Relaxed point defects in Cu2Cd3Ge4S12 (I-4)

Each is one defect in a periodic cell, named by the atoms that it adds and removes. Nearby atoms may have rearranged, and its site needn't be the most stable one. Unless it was free, the lattice is the bulk crystal's, which may come from another functional.

One S vacancy (Cd12Cu8Ge16S47, charge +2), relaxed in r2SCAN:
83
Lattice="0 10.6925 0 10.6925 5.3463 0 2.6731 -2.6731 -16.2842" pbc="T T T"
S 4.043 4.041 -15.161
S 4.075 -1.342 -15.137
S 6.641 1.342 -15.13
S 9.418 4.013 -15.124
S 6.645 6.659 -15.14
S 11.992 6.686 -15.109
S 9.43 9.348 -15.127
S 11.983 12.03 -15.122
Cu 2.7 -0.005 -13.829
Ge 5.333 2.717 -13.809
Ge 10.704 2.679 -13.753
Cu 8.04 5.349 -13.814
Cu 2.682 5.352 -13.813
Ge 5.345 7.99 -13.778
Cu 8.04 10.683 -13.809
Ge 10.71 8.022 -13.732
S 3.981 1.463 -12.576
S 6.734 3.879 -12.577
S 12.117 3.881 -12.562
S 3.954 6.812 -12.556
S 6.843 9.098 -12.577
S 9.316 12.155 -12.551
S 9.32 6.8 -12.541
S 12.113 9.228 -12.536
Cd 5.848 0.313 -11.437
Cd 5.319 5.314 -11.055
Cd 10.658 5.271 -11.068
Cd 10.785 10.772 -11.036
S 9.065 9.415 -9.663
S 9.086 3.934 -9.619
S 3.697 4.003 -9.582
S 6.991 6.643 -9.639
S 1.704 6.814 -9.588
S 1.69 1.184 -9.528
S 6.852 1.361 -9.458
Ge 8.046 5.284 -8.198
Ge 2.647 5.368 -8.179
Cd 10.618 8.063 -8.24
Cd 10.624 13.262 -8.184
Cd 5.219 2.7 -8.068
Ge 8.006 10.668 -8.149
Cd 5.656 7.67 -7.849
Ge 2.263 0.273 -7.667
S 1.293 4.269 -6.792
S 9.344 6.434 -6.786
S 6.679 4.295 -6.741
S 3.93 6.398 -6.673
S 6.622 9.635 -6.722
S 9.328 11.706 -6.696
S 3.938 1.035 -6.56
S 1.171 9.501 -6.567
Cd 8.012 13.375 -5.268
Cd 8.045 8.039 -5.243
Cd 2.601 2.837 -5.149
Cd 2.704 7.996 -5.124
S 9.465 4.078 -3.754
S 6.558 6.632 -3.77
S 6.543 11.973 -3.772
S 1.204 1.291 -3.748
S 4.168 4.123 -3.72
S 1.174 6.6 -3.734
S 4.156 9.44 -3.72
S 9.483 9.433 -3.744
Ge 5.352 2.67 -2.556
Ge 10.672 8.018 -2.55
Ge 10.665 13.369 -2.559
Cu 2.655 5.36 -2.463
Cu 7.999 5.359 -2.488
Ge 5.366 8.019 -2.548
Cu 2.658 10.712 -2.476
Cu 7.997 10.709 -2.495
S 6.699 3.945 -1.178
S 1.323 3.952 -1.172
S 4.019 6.74 -1.171
S 9.338 6.741 -1.172
S 1.328 9.302 -1.191
S 6.703 9.302 -1.176
S 4.015 12.088 -1.17
S 9.326 12.095 -1.177
Ge 5.365 5.344 -0.019
Ge 10.687 5.346 -0.022
Ge 5.357 10.688 -0.012
Ge 10.672 10.7 -0.027

One S vacancy (Cd12Cu8Ge16S47), relaxed in r2SCAN:
83
Lattice="0 10.6925 0 10.6925 5.3463 0 2.6731 -2.6731 -16.2842" pbc="T T T"
S 4.062 -1.353 -15.125
S 6.631 1.339 -15.092
S 4.035 4.018 -15.131
S 9.396 3.994 -15.104
S 6.64 6.656 -15.115
S 11.979 6.677 -15.083
S 9.411 9.329 -15.113
S 11.96 12.027 -15.117
Cu 2.695 -0.017 -13.805
Ge 5.332 2.713 -13.754
Cu 8.04 5.345 -13.781
Cu 2.662 5.353 -13.814
Ge 5.33 7.985 -13.755
Cu 8.038 10.671 -13.794
Ge 10.685 2.668 -13.721
Ge 10.694 8.016 -13.698
S 12.079 3.887 -12.551
S 3.948 6.792 -12.55
S 6.808 9.121 -12.56
S 3.976 1.448 -12.542
S 6.709 3.911 -12.53
S 9.341 6.769 -12.507
S 12.091 9.248 -12.532
S 9.316 12.125 -12.526
Cd 5.759 0.253 -11.293
Cd 10.756 5.345 -10.932
Cd 5.339 5.378 -10.947
Cd 10.775 10.756 -10.947
S 1.896 1.044 -9.555
S 3.691 4.021 -9.567
S 8.98 4.112 -9.584
S 9.206 9.317 -9.56
S 6.979 1.348 -9.483
S 1.661 6.835 -9.546
S 6.761 6.86 -9.483
Cd 10.929 7.84 -8.253
Cd 4.98 8.361 -8.222
Ge 2.996 -0.369 -8.079
Cd 5.261 2.662 -8.082
Ge 2.67 5.404 -8.14
Ge 7.916 5.463 -8.146
Ge 8.104 10.635 -8.131
Cd 10.656 13.509 -8.125
S 1.313 4.279 -6.777
S 9.368 6.437 -6.774
S 6.694 9.632 -6.751
S 6.624 4.331 -6.719
S 4.007 6.499 -6.742
S 1.336 9.678 -6.651
S 9.401 11.785 -6.733
S 4.054 1.048 -6.614
Cd 2.646 2.66 -5.326
Cd 7.985 2.682 -5.346
Cd 2.567 7.993 -5.264
Cd 8.011 8.003 -5.326
S 9.431 4.046 -3.751
S 6.558 6.622 -3.756
S 6.562 11.978 -3.756
S 1.197 1.284 -3.748
S 4.08 4.053 -3.741
S 1.179 6.585 -3.707
S 4.085 9.381 -3.744
S 9.432 9.398 -3.745
Ge 5.324 2.667 -2.587
Ge 5.326 8.006 -2.58
Ge 10.661 8.011 -2.575
Ge 10.65 13.352 -2.569
Cu 2.644 5.325 -2.451
Cu 7.99 5.343 -2.48
Cu 2.645 10.693 -2.481
Cu 7.99 10.694 -2.48
S 1.3 3.934 -1.159
S 6.663 3.938 -1.177
S 4.002 6.719 -1.171
S 9.331 6.732 -1.171
S 1.304 9.295 -1.182
S 6.668 9.286 -1.181
S 4.005 12.071 -1.177
S 9.325 12.077 -1.161
Ge 5.342 5.334 -0.008
Ge 10.668 5.34 -0.014
Ge 5.341 10.678 -0.014
Ge 10.662 10.682 -0.006

One S vacancy (Cd12Cu8Ge16S47, charge +1, atomic moments summing to 0.6 μB), relaxed in r2SCAN:
83
Lattice="0 10.6925 0 10.6925 5.3463 0 2.6731 -2.6731 -16.2842" pbc="T T T"
S 4.041 4.032 -15.154
S 4.07 -1.339 -15.129
S 6.639 1.34 -15.125
S 9.413 4.009 -15.119
S 6.643 6.666 -15.135
S 11.987 6.696 -15.1
S 9.421 9.343 -15.126
S 11.976 12.034 -15.118
Cu 2.692 -0.004 -13.822
Ge 5.339 2.716 -13.797
Cu 8.039 5.349 -13.812
Cu 2.676 5.352 -13.817
Ge 5.339 7.99 -13.769
Cu 8.039 10.684 -13.809
Ge 10.7 2.681 -13.736
Ge 10.7 8.025 -13.714
S 3.976 1.467 -12.574
S 6.729 3.889 -12.568
S 12.1 3.891 -12.556
S 3.952 6.805 -12.552
S 6.828 9.115 -12.573
S 9.329 6.779 -12.535
S 12.096 9.249 -12.534
S 9.317 12.145 -12.545
Cd 5.812 0.303 -11.388
Cd 5.311 5.311 -11.025
Cd 10.727 5.332 -10.99
Cd 10.765 10.766 -10.986
S 1.724 1.213 -9.552
S 3.697 4.014 -9.564
S 9.097 3.954 -9.602
S 6.972 6.662 -9.63
S 1.678 6.825 -9.568
S 9.1 9.377 -9.612
S 6.886 1.367 -9.464
Ge 8.037 5.298 -8.191
Ge 2.631 5.375 -8.166
Cd 10.732 7.963 -8.235
Ge 8.025 10.661 -8.145
Cd 10.674 13.354 -8.088
Ge 2.655 -0.11 -7.976
Cd 5.211 2.665 -8.041
Cd 5.585 7.719 -7.884
S 1.269 4.295 -6.777
S 9.339 6.43 -6.774
S 6.66 4.31 -6.746
S 3.911 6.418 -6.661
S 6.625 9.636 -6.727
S 9.324 11.728 -6.694
S 3.96 1.063 -6.572
S 1.184 9.643 -6.572
Cd 7.988 2.694 -5.289
Cd 2.603 2.76 -5.253
Cd 8.035 8.037 -5.273
Cd 2.598 8.065 -5.207
S 6.557 6.634 -3.766
S 6.549 11.978 -3.759
S 1.198 1.299 -3.739
S 4.117 4.09 -3.731
S 9.451 4.072 -3.749
S 1.187 6.611 -3.721
S 4.126 9.424 -3.736
S 9.464 9.43 -3.745
Ge 5.331 2.672 -2.573
Ge 5.341 8.018 -2.568
Ge 10.667 8.026 -2.557
Ge 10.659 13.365 -2.563
Cu 2.654 5.356 -2.459
Cu 7.996 5.361 -2.484
Cu 2.653 10.71 -2.48
Cu 7.995 10.708 -2.486
S 6.682 3.946 -1.186
S 1.319 3.952 -1.167
S 4.014 6.736 -1.17
S 9.336 6.745 -1.168
S 1.316 9.306 -1.188
S 6.687 9.295 -1.183
S 4.006 12.086 -1.171
S 9.321 12.098 -1.169
Ge 5.361 5.344 -0.018
Ge 10.681 5.349 -0.015
Ge 5.352 10.689 -0.021
Ge 10.668 10.699 -0.027
